Relaxed surfaces of LaSr5AlHf3Ge2O18 (P21/m)

Miller indices refer to the conventional cell with roughly a = 5.6 Å, b = 5.6 Å, c = 23.6 Å, beta = 89.9°. A slab's termination, or an adsorbate's site, needn't be the most stable one. Unless it was free, the lattice is the bulk crystal's, which may come from another functional.

A (001) slab (2 Al, 4 Ge, 6 Hf, 2 La, 36 O and 10 Sr atoms), relaxed in r2SCAN with the first 32 atoms held:
60
Lattice="5.5736 0 0 0 5.5943 0 0 0 37.5219" pbc="T T F"
O 0.049 0.053 12.026
O 2.738 0.053 12.026
O 1.393 1.662 13.768
Sr 4.18 1.379 13.866
O 4.18 3.954 13.944
Sr 1.393 4.227 13.879
O 2.844 5.545 15.658
O 5.517 5.545 15.658
Hf 1.393 1.424 15.802
Ge 4.18 4.203 15.839
O 2.843 2.872 15.99
O 5.517 2.872 15.99
O 4.18 4.426 17.715
Sr 4.18 1.423 17.806
Sr 1.393 4.21 17.798
O 1.393 1.212 17.874
O 0.055 2.759 19.622
O 2.732 2.759 19.622
Ge 1.393 1.417 19.758
Hf 4.18 4.217 19.77
O 0.055 0.079 19.909
O 2.732 0.079 19.909
Sr 4.18 1.415 21.731
O 1.393 1.617 21.65
Sr 1.393 4.224 21.739
O 4.18 4.022 21.819
O 2.842 5.56 23.561
O 5.519 5.56 23.561
Hf 1.393 1.422 23.699
Ge 4.18 4.222 23.711
O 2.841 2.881 23.847
O 5.519 2.881 23.847
O 2.844 5.504 7.879
O 5.516 5.504 7.879
Hf 1.393 1.296 7.953
Al 4.18 4.221 8.136
O 2.845 2.836 8.235
O 5.516 2.836 8.235
La 1.393 4.143 9.835
O 1.393 1.088 9.909
La 4.18 1.397 9.861
O 4.18 4.501 9.913
O 0.049 2.728 11.567
O 2.738 2.728 11.567
Al 1.393 1.388 11.912
Hf 4.18 4.205 11.936
Sr 1.393 4.217 25.647
O 4.18 4.41 25.584
Sr 4.18 1.433 25.653
O 1.393 1.251 25.766
O 0.052 2.767 27.528
O 2.735 2.767 27.528
Ge 1.393 1.418 27.693
Hf 4.18 4.234 27.67
O 0.054 0.081 27.761
O 2.733 0.081 27.761
Sr 4.18 1.486 29.446
Sr 1.393 4.148 29.448
O 1.393 1.582 29.562
O 4.18 4.047 29.699

A (001) slab (2 Al, 4 Ge, 6 Hf, 2 La, 36 O and 10 Sr atoms), relaxed in r2SCAN:
60
Lattice="5.5736 0 0 0 5.5943 0 0 0 39.4325" pbc="T T F"
O 1.393 1.698 7.775
Sr 1.393 4.057 8.059
Hf 1.393 1.333 9.645
O 2.84 5.391 9.616
O 5.52 5.391 9.616
O 2.848 2.871 9.985
O 5.512 2.871 9.985
Ge 4.18 4.183 10.062
Sr 4.18 1.408 11.781
Sr 1.393 4.155 11.84
O 4.18 4.444 11.823
O 1.393 1.146 11.877
O 0.048 2.716 13.627
O 2.739 2.716 13.627
Ge 1.393 1.378 13.754
Hf 4.18 4.165 13.888
O 0.059 0.036 13.996
O 2.728 0.036 13.996
O 1.393 1.649 15.683
Sr 4.18 1.359 15.755
Sr 1.393 4.216 15.783
O 4.18 3.917 15.893
O 2.836 5.542 17.609
O 5.524 5.542 17.609
Hf 1.393 1.384 17.705
Al 4.18 4.205 17.76
O 2.831 2.853 18.063
O 5.529 2.853 18.063
La 4.18 1.395 19.719
La 1.393 4.199 19.714
O 4.18 4.535 19.665
O 1.393 1.06 19.768
O 0.044 2.741 21.37
O 2.743 2.741 21.37
Al 1.393 1.389 21.672
Hf 4.18 4.21 21.728
O 0.05 0.052 21.823
O 2.737 0.052 21.823
O 1.393 1.677 23.54
Sr 4.18 1.378 23.649
O 4.18 3.945 23.75
Sr 1.393 4.235 23.677
O 2.846 5.558 25.436
O 5.515 5.558 25.436
Hf 1.393 1.429 25.544
Ge 4.18 4.216 25.679
O 2.835 2.878 25.805
O 5.526 2.878 25.805
O 1.393 1.151 27.609
Sr 4.18 1.439 27.592
O 4.18 4.448 27.555
Sr 1.393 4.186 27.652
Ge 1.393 1.412 29.371
O 0.061 2.723 29.448
O 2.726 2.723 29.448
O 0.053 0.203 29.817
O 2.733 0.203 29.817
Hf 4.18 4.262 29.787
Sr 4.18 1.537 31.374
O 4.18 3.896 31.658

A (001) slab (2 Al, 4 Ge, 6 Hf, 2 La, 36 O and 10 Sr atoms), relaxed in r2SCAN with the first 32 atoms held:
60
Lattice="5.5736 0 0 0 5.5943 0 0 0 37.5379" pbc="T T F"
O 2.833 2.853 12.227
O 5.528 2.853 12.227
O 4.18 4.529 13.83
O 1.393 1.065 13.943
La 4.18 1.395 13.892
La 1.393 4.199 13.882
O 0.046 2.742 15.547
O 2.741 2.742 15.547
Al 1.393 1.389 15.86
Hf 4.18 4.213 15.885
O 0.049 0.053 15.99
O 2.738 0.053 15.99
O 1.393 1.662 17.731
Sr 4.18 1.379 17.83
Sr 1.393 4.227 17.843
O 4.18 3.954 17.908
O 2.844 5.545 19.622
O 5.517 5.545 19.622
Hf 1.393 1.424 19.766
Ge 4.18 4.203 19.802
O 2.843 2.872 19.953
O 5.517 2.872 19.953
O 4.18 4.426 21.679
O 1.393 1.212 21.838
Sr 4.18 1.423 21.77
Sr 1.393 4.21 21.762
O 0.055 2.759 23.586
O 2.732 2.759 23.586
Ge 1.393 1.417 23.722
Hf 4.18 4.217 23.734
O 0.055 0.079 23.873
O 2.732 0.079 23.873
O 0.066 2.704 7.86
O 2.72 2.704 7.86
Hf 4.18 4.119 8.018
O 0.07 0.053 8.109
O 2.717 0.053 8.109
Ge 1.393 1.412 8.108
Sr 4.18 1.34 9.824
Sr 1.393 4.215 9.84
O 1.393 1.634 9.91
O 4.18 3.959 9.975
O 2.838 5.531 11.776
O 5.523 5.531 11.776
Hf 1.393 1.37 11.909
Al 4.18 4.207 11.923
O 1.393 1.607 25.604
Sr 4.18 1.416 25.671
Sr 1.393 4.223 25.678
O 4.18 4.044 25.792
O 2.839 5.559 27.552
O 5.521 5.559 27.552
Hf 1.393 1.432 27.69
Ge 4.18 4.211 27.72
O 2.841 2.873 27.784
O 5.519 2.873 27.784
Sr 4.18 1.347 29.472
Sr 1.393 4.279 29.47
O 4.18 4.374 29.588
O 1.393 1.245 29.72

A (001) slab (4 Al, 8 Ge, 12 Hf, 4 La, 72 O and 20 Sr atoms), relaxed in r2SCAN with the first 66 atoms held:
120
Lattice="5.5736 0 0 0 5.5943 0 0 0 61.1454" pbc="T T F"
Sr 4.18 1.423 17.806
Sr 1.393 4.21 17.798
O 1.393 1.212 17.874
O 0.055 2.759 19.622
O 2.732 2.759 19.622
Ge 1.393 1.417 19.758
Hf 4.18 4.217 19.77
O 0.055 0.079 19.909
O 2.732 0.079 19.909
Sr 4.18 1.415 21.731
O 1.393 1.617 21.65
Sr 1.393 4.224 21.739
O 4.18 4.022 21.819
O 2.842 5.56 23.561
O 5.519 5.56 23.561
Hf 1.393 1.422 23.699
Ge 4.18 4.222 23.711
O 2.841 2.881 23.847
O 5.519 2.881 23.847
O 4.18 4.427 25.596
Sr 4.18 1.429 25.671
Sr 1.393 4.216 25.663
O 1.393 1.213 25.754
O 0.056 2.767 27.48
O 2.73 2.767 27.48
Ge 1.393 1.436 27.631
Hf 4.18 4.215 27.667
O 0.057 0.094 27.811
O 2.73 0.094 27.811
O 1.393 1.685 29.525
Sr 4.18 1.412 29.59
Sr 1.393 4.26 29.603
O 4.18 3.977 29.702
O 2.836 5.586 31.444
O 5.525 5.586 31.444
Hf 1.393 1.426 31.548
Al 4.18 4.25 31.573
O 2.833 2.897 31.886
O 5.528 2.897 31.886
La 1.393 4.244 33.541
O 4.18 4.574 33.49
O 1.393 1.11 33.603
La 4.18 1.44 33.551
O 0.046 2.786 35.207
O 2.741 2.786 35.207
Al 1.393 1.434 35.52
Hf 4.18 4.257 35.545
O 0.049 0.097 35.649
O 2.738 0.097 35.649
O 1.393 1.707 37.391
Sr 4.18 1.424 37.49
Sr 1.393 4.272 37.503
O 4.18 3.999 37.568
O 2.844 5.59 39.282
O 5.517 5.59 39.282
Hf 1.393 1.469 39.426
Ge 4.18 4.248 39.462
O 2.843 2.917 39.613
O 5.517 2.917 39.613
O 4.18 4.471 41.339
Sr 4.18 1.468 41.43
Sr 1.393 4.254 41.422
O 1.393 1.256 41.497
O 0.055 2.803 43.246
O 2.732 2.803 43.246
Ge 1.393 1.462 43.382
Hf 1.393 1.3 7.95
O 2.844 5.505 7.882
O 5.516 5.505 7.882
Al 4.18 4.221 8.134
O 2.845 2.837 8.228
O 5.516 2.837 8.228
La 1.393 4.148 9.834
O 1.393 1.1 9.904
La 4.18 1.395 9.856
O 4.18 4.495 9.911
O 0.048 2.73 11.572
O 2.739 2.73 11.572
Al 1.393 1.392 11.908
Hf 4.18 4.203 11.935
O 0.055 0.052 12.006
O 2.732 0.052 12.006
O 1.393 1.663 13.769
Sr 4.18 1.373 13.852
O 4.18 3.954 13.95
Sr 1.393 4.231 13.868
O 2.844 5.546 15.656
O 5.517 5.546 15.656
Hf 1.393 1.425 15.804
Ge 4.18 4.204 15.843
O 2.843 2.873 15.993
O 5.517 2.873 15.993
O 4.18 4.429 17.716
Hf 4.18 4.264 43.391
O 0.055 0.124 43.528
O 2.732 0.124 43.528
O 1.393 1.654 45.274
Sr 4.18 1.462 45.352
O 4.18 4.081 45.44
Sr 1.393 4.268 45.36
O 2.841 0.011 47.199
O 5.52 0.011 47.199
Hf 1.393 1.47 47.331
Ge 4.18 4.264 47.329
O 2.842 2.924 47.449
O 5.519 2.924 47.449
O 4.18 4.436 49.205
Sr 4.18 1.475 49.273
Sr 1.393 4.265 49.267
O 1.393 1.311 49.392
O 0.052 2.813 51.159
O 2.734 2.813 51.159
Ge 1.393 1.465 51.318
Hf 4.18 4.278 51.293
O 0.054 0.126 51.377
O 2.733 0.126 51.377
Sr 4.18 1.529 53.069
Sr 1.393 4.196 53.07
O 1.393 1.62 53.187
O 4.18 4.1 53.322

A (001) slab (4 Al, 8 Ge, 12 Hf, 4 La, 72 O and 20 Sr atoms), relaxed in r2SCAN with the first 66 atoms held:
120
Lattice="5.5736 0 0 0 5.5943 0 0 0 61.1615" pbc="T T F"
Sr 4.18 1.379 17.83
Sr 1.393 4.227 17.843
O 4.18 3.954 17.908
O 2.844 5.545 19.622
O 5.517 5.545 19.622
Hf 1.393 1.424 19.766
Ge 4.18 4.203 19.802
O 2.843 2.872 19.953
O 5.517 2.872 19.953
O 4.18 4.426 21.679
O 1.393 1.212 21.838
Sr 4.18 1.423 21.77
Sr 1.393 4.21 21.762
O 0.055 2.759 23.586
O 2.732 2.759 23.586
Ge 1.393 1.417 23.722
Hf 4.18 4.217 23.734
O 0.055 0.079 23.873
O 2.732 0.079 23.873
O 1.393 1.617 25.614
Sr 4.18 1.415 25.695
Sr 1.393 4.224 25.702
O 4.18 4.022 25.783
O 2.842 5.56 27.524
O 5.519 5.56 27.524
Hf 1.393 1.422 27.663
Ge 4.18 4.222 27.675
O 2.841 2.881 27.811
O 5.519 2.881 27.811
Sr 4.18 1.429 29.635
Sr 1.393 4.216 29.627
O 4.18 4.427 29.559
O 1.393 1.213 29.718
O 0.056 2.767 31.444
O 2.73 2.767 31.444
Ge 1.393 1.436 31.595
Hf 4.18 4.215 31.631
O 0.057 0.094 31.775
O 2.73 0.094 31.775
O 1.393 1.685 33.489
Sr 4.18 1.412 33.554
Sr 1.393 4.26 33.567
O 4.18 3.977 33.666
O 2.836 5.586 35.407
O 5.525 5.586 35.407
Hf 1.393 1.426 35.512
Al 4.18 4.25 35.537
O 2.833 2.897 35.85
O 5.528 2.897 35.85
La 4.18 1.44 37.515
La 1.393 4.244 37.505
O 4.18 4.574 37.453
O 1.393 1.11 37.567
O 0.046 2.786 39.17
O 2.741 2.786 39.17
Al 1.393 1.434 39.483
Hf 4.18 4.257 39.508
O 0.049 0.097 39.613
O 2.738 0.097 39.613
O 1.393 1.707 41.355
Sr 4.18 1.424 41.454
O 4.18 3.999 41.532
Sr 1.393 4.272 41.467
O 2.844 5.59 43.246
O 5.517 5.59 43.246
Hf 1.393 1.469 43.389
O 0.067 2.705 7.862
O 2.72 2.705 7.862
Hf 4.18 4.12 8.017
O 0.07 0.053 8.106
O 2.717 0.053 8.106
Ge 1.393 1.411 8.108
Sr 4.18 1.341 9.824
Sr 1.393 4.214 9.835
O 1.393 1.631 9.911
O 4.18 3.964 9.972
O 2.837 5.529 11.775
O 5.524 5.529 11.775
Hf 1.393 1.367 11.911
Al 4.18 4.209 11.922
O 2.84 2.85 12.218
O 5.521 2.85 12.218
O 4.18 4.531 13.83
O 1.393 1.062 13.95
La 4.18 1.398 13.885
La 1.393 4.189 13.871
O 0.046 2.741 15.543
O 2.741 2.741 15.543
Al 1.393 1.387 15.864
Hf 4.18 4.214 15.885
O 0.049 0.052 15.993
O 2.738 0.052 15.993
O 1.393 1.664 17.732
Ge 4.18 4.247 43.426
O 2.843 2.916 43.575
O 5.517 2.916 43.575
O 4.18 4.466 45.302
Sr 4.18 1.467 45.39
Sr 1.393 4.256 45.383
O 1.393 1.265 45.461
O 0.053 2.805 47.216
O 2.734 2.805 47.216
Ge 1.393 1.461 47.347
Hf 4.18 4.263 47.361
O 0.054 0.122 47.482
O 2.733 0.122 47.482
O 1.393 1.642 49.227
Sr 4.18 1.463 49.292
Sr 1.393 4.267 49.299
O 4.18 4.096 49.418
O 2.839 0.011 51.18
O 5.521 0.011 51.18
Hf 1.393 1.477 51.314
Ge 4.18 4.257 51.344
O 2.841 2.919 51.404
O 5.519 2.919 51.404
Sr 4.18 1.394 53.094
Sr 1.393 4.323 53.093
O 4.18 4.415 53.212
O 1.393 1.295 53.344
